Relaxed structures: Fm-3m Al(111) on P63/mmc MnBi(10-10)

11 cells of Al(111) on 3 of MnBi(10-10), with [21-3] along [1-21-3]; the film is strained by +4.1% and −1.9% in the plane and −0.5% along its normal. The learned potential PET-MAD placed the film on the substrate, for up to three pairs of terminations. DFT then relaxed up to 6 Å on each side of the interface, with the rest of the substrate held and the rest of the film rigid, and the same atoms of each slab alone.

The interface (Al66Bi24Mn24), relaxed in r2SCAN+rVV10:
114
Lattice="4.28 5.9977 0 -8.56 5.9977 0 0 0 40.96" pbc="T T F"
Bi 0 1.499 6.779
Bi -4.28 7.497 6.779
Bi 0 7.497 6.779
Mn -2.14 2.999 8.014
Mn 2.14 2.999 8.014
Mn -6.42 5.998 8.014
Mn -2.14 5.998 8.014
Mn 2.14 5.998 8.014
Mn -2.14 8.997 8.014
Bi -4.28 4.498 9.25
Bi 0 4.498 9.25
Bi -4.28 10.496 9.25
Bi -2.14 1.499 10.485
Bi -6.42 7.497 10.485
Bi -2.14 7.497 10.485
Mn 0 0 11.721
Mn -4.28 2.999 11.721
Mn 0 2.999 11.721
Mn -4.28 5.998 11.721
Mn 0 5.998 11.721
Mn -4.28 8.997 11.721
Bi -6.42 4.498 12.956
Bi -2.14 4.498 12.956
Bi 2.14 4.498 12.956
Bi 0 1.499 14.192
Bi -4.28 7.497 14.192
Bi 0 7.497 14.192
Mn -2.142 3.002 15.449
Mn 2.122 2.999 15.431
Mn -6.415 5.999 15.426
Mn -2.131 5.993 15.444
Mn 2.122 5.994 15.435
Mn -2.12 8.986 15.452
Bi -4.277 10.484 16.616
Bi -4.281 4.53 16.703
Bi -0.011 4.485 16.733
Bi -6.403 7.5 17.905
Bi -2.137 7.478 17.944
Bi 2.132 7.469 17.92
Mn -8.521 5.977 19.046
Mn -4.257 8.995 19.085
Mn -0.006 8.968 19.12
Mn -0.021 2.867 19.257
Mn -4.309 6.105 19.275
Mn -0.011 6.072 19.271
Bi 2.143 4.477 20.216
Bi -2.194 4.468 20.337
Bi -2.146 10.456 20.401
Al 0.21 1.095 21.47
Al 0.49 7.798 21.519
Al -4.408 7.902 21.558
Al -1.336 2.889 22.733
Al 1.62 3.138 22.741
Al -3.337 5.638 22.747
Al -1.941 7.981 22.74
Al -0.402 5.577 22.779
Al 2.296 6.145 22.774
Al -6.157 6.251 22.828
Al -4.123 10.371 22.751
Al -3.84 8.427 24.91
Al -0.732 1.346 25.011
Al -2.735 3.571 24.954
Al 0.028 4.051 24.996
Al 2.757 4.582 25.009
Al -1.906 6.265 25.041
Al 0.813 6.812 25.022
Al -7.334 5.148 25.064
Al -4.659 5.696 25.074
Al -6.555 7.864 25.099
Al -1.129 8.99 25.053
Al -2.273 1.923 27.295
Al 0.451 2.469 27.295
Al -4.218 4.104 27.295
Al -1.495 4.65 27.295
Al 1.229 5.195 27.295
Al 3.953 5.74 27.295
Al -6.164 6.285 27.295
Al -3.44 6.831 27.295
Al -0.716 7.376 27.295
Al -5.386 9.012 27.295
Al -2.662 9.557 27.295
Al -1.106 3.014 29.579
Al 1.618 3.559 29.579
Al -5.775 4.65 29.579
Al -3.051 5.195 29.579
Al -0.327 5.74 29.579
Al 2.396 6.285 29.579
Al -7.72 6.831 29.579
Al -4.997 7.376 29.579
Al -2.273 7.921 29.579
Al 0.451 8.466 29.579
Al -4.218 10.102 29.579
Al -0.7 1.411 31.856
Al -2.646 3.592 31.856
Al 0.078 4.137 31.856
Al 2.801 4.682 31.856
Al -7.315 5.228 31.856
Al -4.591 5.773 31.856
Al -1.868 6.318 31.856
Al 0.856 6.863 31.856
Al -6.537 7.954 31.856
Al -3.813 8.499 31.856
Al -1.09 9.044 31.856
Al -2.254 1.979 34.161
Al 0.469 2.525 34.161
Al -4.2 4.16 34.161
Al -1.476 4.706 34.161
Al 1.248 5.251 34.161
Al 3.971 5.796 34.161
Al -6.145 6.341 34.161
Al -3.422 6.887 34.161
Al -0.698 7.432 34.161
Al -5.367 9.068 34.161
Al -2.643 9.613 34.161

The strained slab of Fm-3m Al(111) alone (Al66), relaxed in r2SCAN+rVV10:
66
Lattice="4.28 5.9977 0 -8.56 5.9977 0 0 0 25.6" pbc="T T F"
Al -1.137 2.936 7.081
Al 1.587 3.483 7.079
Al -5.806 4.576 7.078
Al -3.081 5.12 7.078
Al -0.359 5.666 7.079
Al 2.36 6.209 7.079
Al -7.754 6.756 7.079
Al -5.031 7.301 7.08
Al -2.303 7.847 7.079
Al 0.418 8.394 7.078
Al -4.25 10.027 7.079
Al -0.746 1.339 9.381
Al -2.691 3.522 9.381
Al 0.034 4.067 9.382
Al 2.757 4.611 9.383
Al -7.36 5.157 9.382
Al -4.636 5.702 9.38
Al -1.913 6.248 9.38
Al 0.81 6.793 9.382
Al -6.582 7.881 9.382
Al -3.858 8.429 9.382
Al -1.134 8.973 9.381
Al -2.292 1.923 11.656
Al 0.432 2.468 11.656
Al -4.237 4.104 11.656
Al -1.513 4.649 11.656
Al 1.21 5.194 11.656
Al 3.934 5.739 11.656
Al -6.183 6.285 11.656
Al -3.459 6.83 11.656
Al -0.735 7.375 11.656
Al -5.404 9.011 11.656
Al -2.681 9.556 11.656
Al -1.124 3.013 13.94
Al 1.599 3.558 13.94
Al -5.793 4.649 13.94
Al -3.07 5.194 13.94
Al -0.346 5.739 13.94
Al 2.378 6.285 13.94
Al -7.739 6.83 13.94
Al -5.015 7.375 13.94
Al -2.292 7.92 13.94
Al 0.432 8.466 13.94
Al -4.237 10.101 13.94
Al -0.719 1.41 16.217
Al -2.665 3.591 16.217
Al 0.059 4.136 16.217
Al 2.783 4.682 16.217
Al -7.334 5.227 16.217
Al -4.61 5.772 16.217
Al -1.886 6.317 16.217
Al 0.837 6.863 16.217
Al -6.556 7.953 16.217
Al -3.832 8.498 16.217
Al -1.108 9.044 16.217
Al -2.273 1.979 18.522
Al 0.451 2.524 18.522
Al -4.218 4.16 18.522
Al -1.495 4.705 18.522
Al 1.229 5.25 18.522
Al 3.952 5.796 18.522
Al -6.164 6.341 18.522
Al -3.44 6.886 18.522
Al -0.717 7.431 18.522
Al -5.386 9.067 18.522
Al -2.662 9.612 18.522
